Relaxed structures from a DFT study of Nb in place of Hf at the 180° domain wall on (010) in polar orthorhombic (Pca21) HfO2

They can include metastable forms and reference structures, such as a clean host or a free molecule. Learned potentials proposed many of the starting structures, and made any amorphous part.

The defect with the wall at one place (Hf71NbO144, charge +1), relaxed in r2SCAN+rVV10:
216
Lattice="5.0433 5.2312 0 -5.0433 5.2312 0 -0.0006 0.0002 45.3435" pbc="T T T"
Hf 0.091 2.529 1.218
Hf -2.431 5.324 1.218
Hf 2.612 5.324 1.218
Hf 0.091 7.76 1.218
O 1.81 1.888 2.232
O -0.711 5.962 2.232
O 4.332 5.962 2.232
O 1.81 7.12 2.232
O -0.796 3.383 2.817
O -3.318 4.468 2.817
O 1.725 4.468 2.817
O -0.796 8.614 2.817
Hf -2.517 2.769 3.882
Hf 2.526 2.769 3.882
Hf 0.004 5.082 3.882
Hf 0.004 10.313 3.882
O -1.241 1.417 4.867
O -3.763 6.434 4.867
O 1.28 6.434 4.867
O -1.241 6.648 4.867
O 1.279 3.827 5.239
O -1.242 4.023 5.239
O 3.801 4.023 5.239
O 1.279 9.058 5.239
Hf 0.018 2.455 6.227
Hf -2.504 5.395 6.227
Hf 2.539 5.395 6.227
Hf 0.018 7.686 6.227
O 1.83 1.919 7.219
O -0.691 5.931 7.219
O 4.352 5.931 7.219
O 1.83 7.15 7.219
O -0.689 3.314 7.921
O -3.211 4.536 7.92
O 1.832 4.536 7.921
O -0.689 8.545 7.921
Hf -2.502 2.78 8.904
Hf 2.541 2.78 8.904
Hf 0.02 5.07 8.904
Hf 0.019 10.301 8.904
O -1.244 1.407 9.902
O -3.766 6.442 9.902
O 1.278 6.442 9.902
O -1.244 6.638 9.902
O 1.285 3.816 10.272
O -1.237 4.033 10.272
O 3.807 4.033 10.272
O 1.285 9.047 10.272
Hf 0.005 2.466 11.249
Hf -2.517 5.383 11.25
Hf 2.527 5.383 11.25
Hf 0.005 7.697 11.249
O 1.719 1.846 12.326
O -0.803 6.003 12.327
O 4.241 6.003 12.327
O 1.719 7.077 12.326
O -0.708 3.347 12.905
O -3.23 4.502 12.906
O 1.814 4.502 12.906
O -0.708 8.579 12.905
Hf -2.425 2.706 13.911
Hf -4.947 5.14 13.912
Hf 0.096 5.14 13.912
Hf -2.424 7.937 13.911
O 1.292 3.682 15.145
O -1.229 4.162 15.146
O 3.814 4.162 15.147
O 1.292 8.913 15.146
O -1.275 1.465 15.162
O -3.797 6.379 15.164
O 1.246 6.379 15.164
O -1.275 6.696 15.162
Hf -0.058 2.704 16.341
Hf -2.581 5.138 16.341
Hf 2.462 5.138 16.342
Hf -0.059 7.935 16.341
O -1.785 3.337 17.384
O -4.306 4.502 17.386
O 0.736 4.504 17.384
O -1.785 8.568 17.385
O 0.778 1.865 17.99
O -1.744 5.974 17.991
O 3.299 5.976 17.99
O 0.777 7.096 17.99
Hf -0.001 0.148 19.009
Hf -0.001 5.378 19.01
Hf -2.522 7.692 19.01
Hf 2.52 7.693 19.009
O 1.256 3.816 20.023
O -1.266 4.021 20.027
O 3.779 4.023 20.026
O 1.255 9.049 20.029
O -1.29 1.403 20.399
O -3.812 6.435 20.404
O 1.232 6.437 20.401
O -1.289 6.634 20.402
Hf -0.017 2.772 21.355
Hf -2.538 5.063 21.357
Hf 2.507 5.067 21.352
Hf -0.017 8.005 21.354
O -1.831 3.31 22.378
O -4.348 4.522 22.39
O 0.692 4.527 22.366
O -1.834 8.544 22.373
O 0.67 1.921 23.088
O -1.853 5.918 23.083
O 3.192 5.921 23.082
O 0.667 7.156 23.085
Hf -0.034 0.166 24.042
Hf -0.023 5.388 24.024
Hf -2.553 7.678 24.029
Hf 2.484 7.675 24.039
O 1.238 3.826 25.038
O -1.28 4.009 25.035
O 3.758 4.009 25.04
O 1.232 9.058 25.097
O -1.31 1.397 25.435
O 1.214 6.428 25.427
O -1.301 6.62 25.429
O -3.83 6.438 25.459
Hf -0.039 2.78 26.373
Hf -2.527 5.07 26.366
Hf 2.491 5.056 26.377
Hf -0.045 7.976 26.376
O -1.872 3.309 27.376
O 0.681 4.509 27.403
O -1.869 8.52 27.368
O 0.617 9.802 27.479
O 0.611 1.887 28.12
O -1.848 5.926 28.074
O 3.262 5.896 28.104
O 0.701 7.143 28.066
Hf -2.563 7.679 29.05
Nb -0.018 0.163 29.072
Hf -0.034 5.402 29.073
Hf 2.503 7.68 29.071
O -1.298 4.024 30.035
O 3.782 4.076 29.992
O 1.208 9.082 29.999
O 1.241 3.811 30.05
O -1.268 1.393 30.414
O -3.846 6.381 30.367
O 1.234 6.457 30.426
O -1.312 6.662 30.42
Hf -0.035 2.796 31.425
Hf -2.546 5.063 31.428
Hf 2.492 5.076 31.423
Hf -0.024 8.019 31.423
O -1.856 3.304 32.369
O 3.196 3.316 32.356
O -4.364 4.539 32.375
O 0.666 4.551 32.379
O 0.712 1.91 33.061
O -1.824 5.935 33.085
O 3.216 5.939 33.086
O 0.689 7.157 33.089
Hf -0.006 0.171 34.103
Hf -0.007 5.405 34.109
Hf -2.524 7.686 34.098
Hf 2.511 7.684 34.111
O 1.241 3.839 35.037
O -1.282 4.015 35.038
O 3.763 4.015 35.035
O 1.24 9.074 35.042
O -1.258 1.395 35.441
O -3.781 6.463 35.433
O 1.263 6.462 35.444
O -1.261 6.629 35.442
Hf -0.007 2.79 36.439
Hf -2.531 5.069 36.439
Hf 2.514 5.066 36.439
Hf -0.01 8.022 36.441
O -1.836 3.31 37.395
O 0.687 4.549 37.394
O -4.358 4.55 37.395
O -1.835 8.541 37.396
O 0.698 1.924 38.109
O -1.825 5.933 38.11
O 3.218 5.933 38.11
O 0.696 7.156 38.111
Hf -0.006 0.168 39.12
Hf -0.006 5.399 39.12
Hf -2.527 7.688 39.12
Hf 2.516 7.689 39.119
O 1.245 3.831 40.08
O -1.276 4.025 40.081
O 3.767 4.025 40.081
O 1.245 9.063 40.081
O -1.259 1.415 40.457
O -3.781 6.442 40.458
O 1.262 6.442 40.458
O -1.259 6.645 40.458
Hf 0.007 2.772 41.464
Hf -2.515 5.084 41.464
Hf 2.528 5.084 41.464
Hf 0.007 8.003 41.464
O -1.735 3.369 42.494
O -4.257 4.486 42.494
O 0.786 4.486 42.494
O -1.735 8.6 42.494
O 0.733 1.897 43.099
O -1.789 5.959 43.099
O 3.255 5.959 43.098
O 0.733 7.128 43.099
Hf -0.062 0.094 44.133
Hf -0.062 5.326 44.133
Hf -2.583 7.76 44.133
Hf 2.46 7.76 44.133
O -1.239 1.55 45.336
O 1.258 3.77 45.327
O -1.263 4.083 45.326
O 3.78 4.083 45.326
O -3.76 6.304 45.335
O 1.283 6.304 45.335
O -1.239 6.781 45.336
O 1.258 9.001 45.327

The defect with the wall at one place (Hf71NbO144, charge +1), relaxed in r2SCAN+rVV10:
216
Lattice="5.0433 5.2312 0 -5.0433 5.2312 0 -0.0006 0.0002 45.3435" pbc="T T T"
O -1.338 1.551 0.009
O 1.23 3.768 0.025
O -1.291 4.085 0.029
O 3.752 4.085 0.029
O -3.86 6.302 0.011
O 1.183 6.302 0.01
O -1.338 6.782 0.009
O 1.23 8.999 0.025
Hf 0.013 2.529 1.205
Hf -2.507 5.326 1.206
Hf 2.535 5.326 1.205
Hf 0.013 7.761 1.205
O 1.74 1.896 2.249
O -0.781 5.961 2.248
O 4.261 5.962 2.25
O 1.74 7.127 2.248
O -0.822 3.368 2.854
O -3.345 4.488 2.853
O 1.699 4.489 2.854
O -0.823 8.6 2.854
Hf -2.564 2.77 3.873
Hf 2.478 2.772 3.874
Hf -0.044 5.086 3.874
Hf -0.044 10.316 3.873
O -1.3 1.415 4.893
O -3.823 6.441 4.89
O 1.221 6.442 4.891
O -1.301 6.647 4.887
O 1.245 3.83 5.266
O -1.277 4.026 5.266
O 3.768 4.028 5.269
O 1.245 9.061 5.263
Hf -0.027 2.458 6.219
Hf -2.551 5.396 6.216
Hf 2.494 5.4 6.222
Hf -0.027 7.692 6.219
O 1.791 1.92 7.237
O -0.735 5.936 7.231
O 1.788 7.154 7.242
O 4.305 5.941 7.255
O -3.235 4.542 7.947
O 1.809 4.546 7.948
O -0.711 3.307 7.95
O -0.713 8.542 7.953
Hf -2.528 2.788 8.903
Hf 2.51 2.785 8.894
Hf -0.02 5.075 8.889
Hf -0.009 10.298 8.908
O -3.802 6.454 9.905
O 1.237 6.454 9.9
O -1.281 6.636 9.903
O -1.276 1.405 9.962
O 1.257 3.843 10.293
O -1.258 4.035 10.292
O 3.787 4.025 10.324
O 1.267 9.066 10.301
Hf 0.002 2.487 11.241
Hf -2.535 5.407 11.242
Hf 2.485 5.392 11.232
Hf -0.005 7.683 11.238
O 1.826 1.943 12.233
O 1.828 7.153 12.242
O 4.383 5.891 12.344
O -0.724 5.952 12.268
O -0.744 3.319 12.931
O 1.806 4.537 12.939
O -3.305 4.566 12.97
O -0.654 8.575 12.986
Hf -2.548 2.782 13.937
Hf 2.52 2.783 13.915
Hf -0.01 5.06 13.938
Nb -0.026 10.299 13.937
O -1.253 1.379 14.864
O -3.827 6.386 14.858
O 1.254 6.437 14.901
O -1.285 6.651 14.915
O 3.802 4.08 15.232
O 1.267 3.799 15.285
O -1.279 4.005 15.291
O 1.222 9.068 15.279
Hf -0.021 2.442 16.288
Hf -2.538 5.386 16.289
Hf 2.501 5.398 16.292
Hf -0.01 7.665 16.29
O 1.802 1.914 17.221
O -0.712 5.91 17.244
O 4.319 5.922 17.239
O 1.811 7.157 17.235
O 1.778 4.526 17.95
O -0.758 8.551 17.926
O -0.735 3.304 17.954
O -3.262 4.523 17.95
Hf -2.558 2.777 18.976
Hf 2.478 2.776 18.963
Hf -0.04 5.056 18.974
Hf -0.041 10.29 18.967
O -1.286 1.387 19.907
O -3.809 6.446 19.9
O 1.235 6.446 19.903
O -1.288 6.622 19.902
O 1.214 3.832 20.306
O -1.31 3.999 20.309
O 3.734 3.998 20.297
O 1.211 9.066 20.305
Hf -0.038 2.44 21.306
Hf -2.562 5.396 21.303
Hf 2.484 5.392 21.303
Hf -0.04 7.671 21.303
O 1.787 1.92 22.26
O -0.735 5.913 22.259
O 4.31 5.911 22.26
O 1.788 7.151 22.259
O -0.744 3.304 22.976
O -3.267 4.528 22.974
O 1.776 4.528 22.975
O -0.747 8.537 22.973
Hf -2.565 2.772 23.984
Hf 2.478 2.773 23.985
Hf -0.043 5.062 23.984
Hf -0.042 10.293 23.984
O -1.294 1.399 24.945
O -3.816 6.436 24.945
O 1.227 6.436 24.945
O -1.294 6.63 24.945
O 1.21 3.816 25.322
O -1.312 4.02 25.322
O 3.732 4.02 25.322
O 1.21 9.046 25.321
Hf -0.057 2.458 26.328
Hf -2.578 5.377 26.328
Hf 2.465 5.378 26.328
Hf -0.057 7.689 26.329
O 1.684 1.86 27.359
O -0.839 5.976 27.359
O 4.205 5.976 27.359
O 1.683 7.091 27.359
O -0.784 3.334 27.962
O -3.306 4.502 27.961
O 1.737 4.502 27.961
O -0.784 8.566 27.962
Hf -2.511 2.702 28.996
Hf 2.532 2.702 28.996
Hf 0.012 5.137 28.996
Hf 0.012 10.368 28.996
O -1.308 1.461 30.191
O 1.188 3.682 30.2
O -1.334 4.159 30.198
O 3.709 4.159 30.198
O -3.829 6.379 30.188
O 1.214 6.379 30.188
O -1.308 6.693 30.191
O 1.188 8.913 30.2
Hf -0.142 2.704 31.425
Hf -2.662 5.139 31.424
Hf 2.381 5.139 31.425
Hf -0.142 7.935 31.425
O -1.861 3.344 32.439
O 3.183 3.344 32.438
O 0.66 4.502 32.438
O 0.66 9.733 32.438
O 0.745 1.85 33.024
O -1.777 5.995 33.024
O 3.266 5.995 33.024
O 0.745 7.081 33.024
Hf -0.054 0.15 34.089
Hf -0.054 5.382 34.089
Hf -2.576 7.695 34.089
Hf 2.467 7.695 34.089
O 1.192 3.816 35.074
O -1.33 4.03 35.074
O 3.713 4.03 35.074
O 1.192 9.048 35.074
O -1.329 1.405 35.446
O -3.85 6.441 35.446
O 1.193 6.441 35.446
O -1.329 6.637 35.446
Hf -0.067 2.778 36.434
Hf -2.589 5.069 36.434
Hf 2.455 5.069 36.434
Hf -0.067 8.009 36.434
O -1.879 3.314 37.426
O 3.164 3.314 37.426
O 0.642 4.533 37.426
O 0.642 9.764 37.426
O 0.64 1.919 38.128
O -1.882 5.928 38.128
O 3.162 5.928 38.128
O 0.64 7.15 38.128
Hf -0.068 0.163 39.111
Hf -0.068 5.394 39.111
Hf -2.589 7.684 39.111
Hf 2.454 7.684 39.111
O 1.196 3.826 40.108
O -1.325 4.022 40.108
O 3.718 4.022 40.108
O 1.196 9.057 40.108
O -1.333 1.417 40.479
O -3.855 6.431 40.479
O 1.189 6.431 40.479
O -1.333 6.648 40.479
Hf -0.053 2.767 41.456
Hf -2.575 5.081 41.457
Hf 2.469 5.081 41.457
Hf -0.053 7.999 41.456
O -1.767 3.386 42.533
O -4.289 4.461 42.533
O 0.754 4.461 42.533
O -1.767 8.618 42.533
O 0.661 1.886 43.113
O -1.861 5.962 43.113
O 3.182 5.962 43.114
O 0.661 7.117 43.112
Hf 2.377 2.526 44.118
Hf -0.143 5.324 44.119
Hf 4.901 5.324 44.12
Hf 2.378 7.757 44.118

The defect with the wall at one place (Hf71NbO144, charge +1), relaxed in r2SCAN+rVV10:
216
Lattice="5.0433 5.2312 0 -5.0433 5.2312 0 -0.0006 0.0002 45.3435" pbc="T T T"
Hf 0.079 2.528 1.208
Hf -2.443 5.323 1.208
Hf 2.6 5.323 1.208
Hf 0.079 7.759 1.208
O 1.801 1.89 2.232
O -0.72 5.959 2.232
O 4.323 5.959 2.232
O 1.801 7.121 2.232
O -0.789 3.374 2.826
O -3.311 4.475 2.826
O 1.732 4.475 2.826
O -0.789 8.606 2.826
Hf -2.521 2.768 3.874
Hf 2.523 2.768 3.874
Hf 0.001 5.081 3.873
Hf 0.001 10.312 3.873
O -1.251 1.414 4.871
O -3.772 6.435 4.871
O 1.271 6.435 4.871
O -1.251 6.645 4.871
O 1.28 3.825 5.244
O -1.242 4.023 5.244
O 3.801 4.023 5.244
O 1.28 9.057 5.244
Hf 0.012 2.455 6.219
Hf -2.509 5.394 6.219
Hf 2.534 5.393 6.219
Hf 0.012 7.686 6.219
O 1.822 1.915 7.224
O -0.699 5.933 7.224
O 4.344 5.933 7.224
O 1.822 7.146 7.224
O -0.689 3.311 7.925
O -3.211 4.537 7.925
O 1.833 4.536 7.925
O -0.689 8.542 7.925
Hf -2.504 2.779 8.896
Hf 2.54 2.779 8.896
Hf 0.018 5.068 8.896
Hf 0.018 10.299 8.896
O -1.252 1.406 9.907
O -3.773 6.44 9.909
O 1.27 6.44 9.907
O -1.252 6.637 9.908
O 1.287 3.811 10.276
O -1.234 4.035 10.276
O 3.809 4.035 10.276
O 1.287 9.043 10.277
Hf 0.001 2.464 11.243
Hf -2.52 5.381 11.244
Hf 2.523 5.381 11.243
Hf 0.002 7.695 11.242
O 1.7 1.833 12.341
O -0.819 6.011 12.339
O 4.225 6.01 12.337
O 1.704 7.068 12.336
O -0.711 3.349 12.906
O -3.229 4.497 12.91
O 1.813 4.497 12.906
O -0.708 8.582 12.906
Hf -2.424 2.705 13.902
Hf -4.944 5.14 13.902
Hf 0.097 5.135 13.903
Hf -2.419 7.937 13.9
O 1.301 3.673 15.145
O -1.296 1.467 15.172
O -1.22 4.16 15.153
O 3.825 4.164 15.151
O -3.821 6.367 15.188
O 1.226 6.372 15.175
O -1.296 6.698 15.172
O 1.299 8.907 15.153
Hf -0.059 2.697 16.335
Hf -2.584 5.131 16.34
Hf 2.463 5.139 16.332
Hf -0.063 7.929 16.334
O -1.779 3.336 17.398
O -4.294 4.485 17.416
O 0.744 4.492 17.385
O -1.784 8.572 17.391
O 0.762 1.86 18
O -1.757 5.975 17.99
O 3.286 5.976 17.992
O 0.762 7.092 17.992
Hf -0.023 0.144 19.013
Hf -0.012 5.365 18.991
Hf -2.542 7.696 18.996
Hf 2.495 7.694 19.007
O 1.236 3.803 20.031
O -1.281 4.028 20.027
O 3.757 4.028 20.033
O 1.232 9.035 20.091
O -1.317 1.41 20.399
O -3.837 6.421 20.424
O 1.208 6.412 20.39
O -1.308 6.631 20.391
Hf -2.531 5.074 21.349
Hf -0.043 2.772 21.356
Hf 2.486 5.061 21.361
Hf -0.052 7.966 21.358
O -1.867 3.312 22.365
O 0.686 4.505 22.39
O -1.864 8.522 22.355
O 0.623 9.799 22.467
O -1.838 5.931 23.05
O 0.711 7.136 23.042
O 0.62 1.883 23.098
O 3.271 5.899 23.082
Hf -2.562 7.68 24.031
Nb -0.016 0.159 24.053
Hf -0.032 5.4 24.054
Hf 2.505 7.681 24.053
O 1.243 3.809 25.035
O -1.297 4.026 25.02
O 3.783 4.077 24.976
O 1.209 9.078 24.984
O -3.845 6.378 25.348
O -1.267 1.394 25.396
O 1.235 6.455 25.408
O -1.311 6.663 25.402
Hf -0.035 2.796 26.407
Hf -2.545 5.063 26.41
Hf 2.493 5.076 26.405
Hf -0.023 8.018 26.405
O 3.197 3.316 27.34
O -1.855 3.304 27.352
O -4.364 4.54 27.358
O 0.667 4.551 27.363
O 0.713 1.91 28.044
O -1.824 5.935 28.068
O 3.216 5.939 28.07
O 0.69 7.157 28.072
Hf -0.004 0.172 29.084
Hf -0.005 5.406 29.091
Hf -2.523 7.686 29.08
Hf 2.512 7.684 29.093
O 1.243 3.841 30.018
O -1.28 4.014 30.019
O 3.765 4.014 30.016
O 1.242 9.076 30.023
O -1.257 1.394 30.425
O -3.78 6.466 30.416
O 1.264 6.465 30.428
O -1.261 6.628 30.426
Hf -0.007 2.793 31.419
Hf -2.531 5.068 31.419
Hf 2.515 5.064 31.419
Hf -0.009 8.024 31.421
O -1.843 3.306 32.371
O -4.365 4.556 32.371
O 0.679 4.555 32.37
O -1.842 8.537 32.372
O 0.695 1.929 33.095
O -1.828 5.93 33.097
O 3.214 5.93 33.096
O 0.692 7.162 33.098
Hf 0 0.175 34.102
Hf 0.001 5.406 34.101
Hf -2.521 7.683 34.102
Hf 2.522 7.684 34.101
O 1.253 3.846 35.043
O -1.269 4.013 35.044
O 3.775 4.013 35.044
O 1.253 9.078 35.043
O -1.255 1.395 35.448
O -3.777 6.464 35.449
O 1.266 6.464 35.449
O -1.255 6.626 35.449
Hf 0 2.791 36.433
Hf -2.522 5.067 36.433
Hf 2.521 5.067 36.432
Hf 0 8.022 36.432
O -1.828 3.311 37.4
O -4.349 4.548 37.4
O 0.694 4.547 37.4
O -1.828 8.542 37.4
O 0.695 1.928 38.117
O -1.826 5.93 38.117
O 3.217 5.93 38.116
O 0.695 7.159 38.117
Hf -0.005 0.169 39.113
Hf -0.005 5.4 39.113
Hf -2.527 7.688 39.112
Hf 2.517 7.688 39.112
O 1.251 3.833 40.086
O -1.271 4.024 40.086
O 3.773 4.024 40.086
O 1.251 9.064 40.086
O -1.263 1.416 40.462
O -3.785 6.441 40.462
O 1.258 6.441 40.462
O -1.263 6.647 40.462
Hf 0.008 2.773 41.456
Hf -2.514 5.084 41.456
Hf 2.529 5.084 41.456
Hf 0.008 8.004 41.456
O -1.726 3.377 42.503
O -4.247 4.479 42.503
O 0.796 4.479 42.503
O -1.726 8.608 42.503
O 0.726 1.895 43.1
O -1.796 5.961 43.1
O 3.248 5.961 43.1
O 0.726 7.126 43.1
Hf -0.072 0.094 44.122
Hf -0.072 5.325 44.122
Hf -2.593 7.76 44.123
Hf 2.45 7.76 44.122
O -1.258 1.549 45.338
O 1.265 3.771 45.338
O -1.257 4.083 45.337
O 3.787 4.083 45.337
O -3.779 6.304 45.337
O 1.264 6.304 45.337
O -1.258 6.78 45.338
O 1.265 9.002 45.338

The defect with the wall at one place (Hf71NbO144, charge +1), relaxed in r2SCAN+rVV10:
216
Lattice="5.0433 5.2312 0 -5.0433 5.2312 0 -0.0006 0.0002 45.3435" pbc="T T T"
O -1.261 1.547 -0.004
O 1.262 3.768 -0.004
O -1.261 6.778 -0.004
O 1.262 9 -0.003
Hf 0.075 2.526 1.209
Hf -2.449 5.32 1.209
Hf 2.595 5.32 1.209
Hf 0.075 7.757 1.209
O 1.796 1.887 2.232
O -0.725 5.955 2.232
O 4.319 5.955 2.231
O 1.796 7.118 2.232
O -0.798 3.369 2.828
O -3.319 4.472 2.828
O 1.724 4.472 2.828
O -0.798 8.6 2.828
Hf -2.532 2.765 3.876
Hf 2.512 2.765 3.876
Hf -0.01 5.076 3.875
Hf -0.01 10.307 3.875
O -1.263 1.407 4.87
O -3.784 6.432 4.87
O 1.259 6.432 4.87
O -1.263 6.638 4.87
O 1.267 3.823 5.246
O -1.255 4.016 5.246
O 3.788 4.016 5.246
O 1.266 9.054 5.246
Hf -0.001 2.448 6.219
Hf -2.523 5.39 6.22
Hf 2.52 5.39 6.22
Hf -0.001 7.679 6.219
O 1.817 1.915 7.217
O -0.704 5.921 7.217
O 4.339 5.921 7.217
O 1.817 7.147 7.217
O -0.704 3.299 7.932
O -3.225 4.536 7.932
O 1.818 4.536 7.932
O -0.704 8.531 7.932
Hf -2.531 2.779 8.9
Hf 2.512 2.779 8.9
Hf -0.01 5.055 8.899
Hf -0.01 10.287 8.899
O -1.278 1.383 9.887
O -3.8 6.45 9.887
O 1.243 6.449 9.887
O -1.279 6.614 9.887
O 1.257 3.83 10.289
O -1.264 4.003 10.288
O 3.779 4.002 10.289
O 1.257 9.062 10.289
Hf -0.015 2.441 11.232
Hf -2.537 5.391 11.232
Hf 2.506 5.39 11.233
Hf -0.015 7.672 11.233
O 1.801 1.907 12.247
O -0.72 5.922 12.246
O 4.325 5.921 12.245
O 1.803 7.14 12.244
O -0.701 3.295 12.956
O -3.221 4.535 12.958
O 1.823 4.534 12.958
O -0.698 8.525 12.959
Hf -2.524 2.774 13.911
Hf 2.521 2.77 13.914
Hf -0.003 5.055 13.913
Hf 0 10.287 13.912
O -1.277 1.394 14.929
O -3.798 6.429 14.938
O 1.243 6.436 14.929
O -1.28 6.623 14.935
O 1.268 3.8 15.301
O -1.253 4.025 15.304
O 3.793 4.023 15.304
O 1.271 9.033 15.31
Hf 2.505 5.376 16.249
Hf -0.024 2.452 16.26
Hf -2.546 5.367 16.267
Hf -0.02 7.684 16.259
O 1.669 1.813 17.376
O -0.846 6.003 17.361
O 4.203 5.993 17.36
O 1.679 7.049 17.366
O -0.738 3.329 17.928
O 1.8 4.472 17.912
O -0.713 8.568 17.941
O -3.248 4.487 17.956
Hf -2.463 2.701 18.934
Hf 2.606 2.71 18.907
Hf 0.094 5.115 18.895
Hf 0.077 10.373 18.93
O -1.322 1.474 20.198
O 1.29 3.671 20.168
O -1.226 4.162 20.161
O 3.805 4.169 20.176
O -3.851 6.361 20.236
O 1.202 6.362 20.167
O -1.327 6.684 20.189
O 1.279 8.909 20.233
Hf -2.558 5.149 21.338
Hf -0.106 7.889 21.345
Hf -0.077 2.699 21.356
Hf 2.44 5.145 21.365
O -1.81 3.348 22.396
O 0.737 4.485 22.417
O -1.806 8.566 22.387
O -4.348 4.559 22.508
O 0.831 7.081 22.946
O 0.73 1.851 23.032
O -1.719 6.006 22.96
O 3.374 5.957 23.011
Nb 0.01 0.143 24.042
Hf -0.005 5.391 24.036
Hf -2.543 7.707 24.013
Hf 2.53 7.705 24.038
O 1.255 3.797 25.044
O -1.285 4.059 25.023
O 3.793 4.11 24.982
O 1.221 9.053 24.997
O -3.829 6.365 25.32
O -1.254 1.422 25.376
O 1.246 6.446 25.38
O -1.3 6.685 25.375
Hf -0.025 2.801 26.406
Hf -2.534 5.075 26.409
Hf 2.503 5.092 26.404
Hf -0.015 8.017 26.405
O -1.827 8.562 27.341
O -1.833 3.32 27.357
O -4.344 4.542 27.36
O 0.689 4.555 27.366
O 0.74 1.91 28.032
O -1.794 5.951 28.055
O 3.243 5.954 28.06
O 0.72 7.157 28.061
Hf 0.012 0.177 29.08
Hf 0.012 5.411 29.089
Hf -2.507 7.695 29.075
Hf 2.53 7.693 29.091
O 1.258 3.845 30.018
O -1.265 4.023 30.019
O 3.779 4.023 30.015
O 1.256 9.079 30.023
O -1.242 1.402 30.421
O -3.765 6.47 30.411
O 1.279 6.47 30.424
O -1.246 6.636 30.421
Hf 0.007 2.798 31.418
Hf -2.518 5.074 31.417
Hf 2.529 5.071 31.417
Hf 0.004 8.03 31.42
O -1.828 3.312 32.37
O -4.351 4.561 32.37
O 0.694 4.56 32.369
O -1.828 8.543 32.371
O 0.709 1.933 33.093
O -1.814 5.936 33.094
O 3.229 5.936 33.094
O 0.706 7.166 33.096
Hf 0.012 0.179 34.101
Hf 0.013 5.41 34.1
Hf -2.509 7.688 34.1
Hf 2.534 7.689 34.099
O 1.263 3.849 35.042
O -1.258 4.017 35.043
O 3.785 4.017 35.043
O 1.263 9.081 35.042
O -1.245 1.399 35.447
O -3.766 6.468 35.447
O 1.277 6.468 35.447
O -1.245 6.63 35.448
Hf 0.009 2.795 36.432
Hf -2.513 5.07 36.432
Hf 2.531 5.07 36.432
Hf 0.01 8.026 36.432
O -1.819 3.313 37.4
O -4.341 4.55 37.4
O 0.703 4.55 37.4
O -1.819 8.544 37.4
O 0.702 1.929 38.116
O -1.819 5.933 38.116
O 3.224 5.933 38.116
O 0.702 7.161 38.116
Hf 0 0.171 39.113
Hf 0 5.402 39.113
Hf -2.521 7.691 39.112
Hf 2.522 7.691 39.112
O 1.255 3.834 40.086
O -1.267 4.027 40.086
O 3.777 4.027 40.086
O 1.255 9.065 40.086
O -1.259 1.417 40.462
O -3.78 6.442 40.462
O 1.263 6.442 40.462
O -1.259 6.649 40.462
Hf 0.011 2.774 41.457
Hf -2.511 5.085 41.456
Hf 2.532 5.084 41.456
Hf 0.01 8.005 41.457
O -1.723 3.378 42.505
O -4.244 4.48 42.505
O 0.799 4.48 42.505
O -1.723 8.609 42.505
O 0.725 1.895 43.1
O -1.795 5.963 43.099
O 3.248 5.963 43.099
O 0.725 7.126 43.101
Hf -0.075 0.093 44.123
Hf -0.075 5.324 44.123
Hf -2.594 7.761 44.123
Hf 2.449 7.761 44.123
O -1.26 4.081 45.337
O 3.783 4.081 45.336
O -3.782 6.303 45.337
O 1.261 6.303 45.337
